Relaxed structures: Fd-3m Ge(110) on Pnma CaZrO3(001)

2 cells of Ge(110) on 1 of CaZrO3(001), with [001] along [100]; the film is strained by +1.9% and +0.0% in the plane and −0.5% along its normal. The learned potential PET-MAD placed the film on the substrate, for up to three pairs of terminations. DFT then relaxed up to 6 Å on each side of the interface, with the rest of the substrate held and the rest of the film rigid, and the same atoms of each slab alone.

The interface (Ca14Ge44H4O42Zr14), relaxed in r2SCAN+rVV10:
118
Lattice="5.7655 0 0 0 7.9986 0 0 0 56" pbc="T T F"
O 2.029 0.068 7.366
O 2.03 3.935 7.368
O 5.543 6.001 7.557
Ca 3.173 6.002 7.875
Ca 3.115 2.001 8.088
O 5.495 2.001 8.155
Zr 0.277 4.067 8.194
Zr 0.278 7.933 8.193
O 4.092 4.366 9.296
O 4.093 7.634 9.297
O 1.03 4.343 9.999
O 1.03 7.654 9.998
O 2.599 2 10.321
Zr 2.924 0.001 10.928
Zr 2.924 3.998 10.928
Ca 5.446 5.999 10.911
Ca 0.325 2 11.085
O 3.122 5.999 11.541
O 4.588 0.486 12.083
O 4.587 3.514 12.083
O 1.732 0.454 12.647
O 1.732 3.545 12.647
O 0.239 5.999 13.146
Zr 0 0 13.744
Ca 3.185 2 13.669
Zr 0 3.999 13.744
Ca 2.581 5.999 13.819
O 5.527 2 14.341
O 4.034 4.454 14.84
O 4.034 7.544 14.84
O 1.151 4.454 15.433
O 1.151 7.544 15.433
O 2.644 2 15.932
Zr 2.883 0 16.53
Zr 2.883 3.999 16.53
Ca 5.464 5.999 16.455
Ca 0.302 2 16.605
O 3.122 5.999 17.127
O 4.615 0.454 17.626
O 4.615 3.545 17.626
O 1.732 0.454 18.219
O 1.732 3.545 18.219
O 0.239 5.999 18.718
Ca 3.185 2 19.241
Zr 0 0 19.316
Zr 0 3.999 19.316
Ca 2.581 5.999 19.391
O 5.527 2 19.913
O 4.034 4.454 20.412
O 4.034 7.544 20.412
O 1.212 4.426 20.984
O 1.212 7.57 20.984
O 2.683 1.998 21.62
Ca 5.464 5.997 21.978
Ca 0.239 1.997 22.149
Zr 2.91 4.019 22.136
Zr 2.91 7.975 22.137
O 3.061 5.997 22.72
O 4.85 0.117 22.946
O 4.85 3.878 22.946
O 1.977 0.344 24.018
O 1.978 3.649 24.02
O 0.221 5.996 24.243
O 5.367 1.996 24.603
Zr 0.053 0.006 24.706
Zr 0.053 3.987 24.706
Ca 2.9 5.99 25.04
Ca 3.133 1.994 25.31
O 4.156 4.165 25.993
O 4.156 7.81 25.991
Ge 0.765 1.975 27.35
Ge 0.843 5.973 27.397
Ge 5.07 4.031 27.671
Ge 5.07 7.92 27.669
Ge 2.02 1.969 29.476
Ge 3.471 3.961 29.539
Ge 2.063 5.969 29.514
Ge 3.472 7.976 29.539
Ge 0.631 1.968 31.502
Ge 4.955 3.962 31.503
Ge 0.621 5.968 31.501
Ge 4.954 7.973 31.503
Ge 2.067 1.969 33.491
Ge 3.504 3.969 33.492
Ge 2.067 5.969 33.491
Ge 3.504 7.968 33.492
Ge 0.621 1.97 35.481
Ge 4.95 3.969 35.481
Ge 0.621 5.969 35.481
Ge 4.95 7.968 35.481
Ge 2.067 1.969 37.471
Ge 3.504 3.969 37.471
Ge 2.067 5.969 37.471
Ge 3.504 7.968 37.471
Ge 0.621 1.97 39.46
Ge 4.95 3.969 39.46
Ge 0.621 5.969 39.46
Ge 4.95 7.968 39.46
Ge 2.067 1.969 41.45
Ge 3.504 3.969 41.45
Ge 2.067 5.969 41.45
Ge 3.504 7.968 41.45
Ge 0.623 1.972 43.438
Ge 4.95 3.972 43.437
Ge 0.623 5.971 43.438
Ge 4.95 7.971 43.437
Ge 2.071 1.973 45.424
Ge 3.503 3.973 45.425
Ge 2.071 5.973 45.424
Ge 3.503 7.973 45.425
Ge 0.599 1.978 47.369
Ge 4.978 3.978 47.368
Ge 0.599 5.978 47.369
Ge 4.978 7.977 47.368
H 1.474 1.974 48.637
H 4.106 3.976 48.639
H 1.474 5.974 48.637
H 4.106 7.976 48.639

The strained slab of Fd-3m Ge(110) alone (Ge44H4), relaxed in r2SCAN+rVV10:
48
Lattice="5.7655 0 0 0 7.9986 0 0 0 34.56" pbc="T T F"
Ge 4.716 3.952 6.593
Ge 4.717 7.951 6.594
Ge 0.182 1.953 7.359
Ge 0.182 5.951 7.359
Ge 3.521 3.951 8.823
Ge 3.52 7.951 8.822
Ge 2.08 1.952 8.859
Ge 2.081 5.95 8.859
Ge 0.596 1.951 10.865
Ge 4.919 3.95 10.851
Ge 0.596 5.95 10.865
Ge 4.919 7.949 10.851
Ge 2.052 1.948 12.856
Ge 3.489 3.948 12.856
Ge 2.052 5.947 12.856
Ge 3.489 7.947 12.856
Ge 0.606 1.948 14.846
Ge 4.934 3.947 14.846
Ge 0.606 5.947 14.846
Ge 4.934 7.947 14.846
Ge 2.052 1.948 16.835
Ge 3.489 3.948 16.835
Ge 2.052 5.947 16.835
Ge 3.489 7.947 16.835
Ge 0.606 1.948 18.825
Ge 4.934 3.947 18.825
Ge 0.606 5.947 18.825
Ge 4.934 7.947 18.825
Ge 2.052 1.948 20.814
Ge 3.489 3.948 20.814
Ge 2.052 5.947 20.814
Ge 3.489 7.947 20.814
Ge 0.608 1.95 22.802
Ge 4.934 3.95 22.802
Ge 0.608 5.949 22.802
Ge 4.934 7.95 22.802
Ge 2.056 1.952 24.789
Ge 3.488 3.952 24.789
Ge 2.056 5.951 24.789
Ge 3.488 7.951 24.789
Ge 0.584 1.957 26.734
Ge 4.963 3.956 26.733
Ge 0.584 5.956 26.734
Ge 4.963 7.955 26.733
H 1.459 1.953 28.002
H 4.091 3.955 28.004
H 1.459 5.952 28.002
H 4.091 7.954 28.004
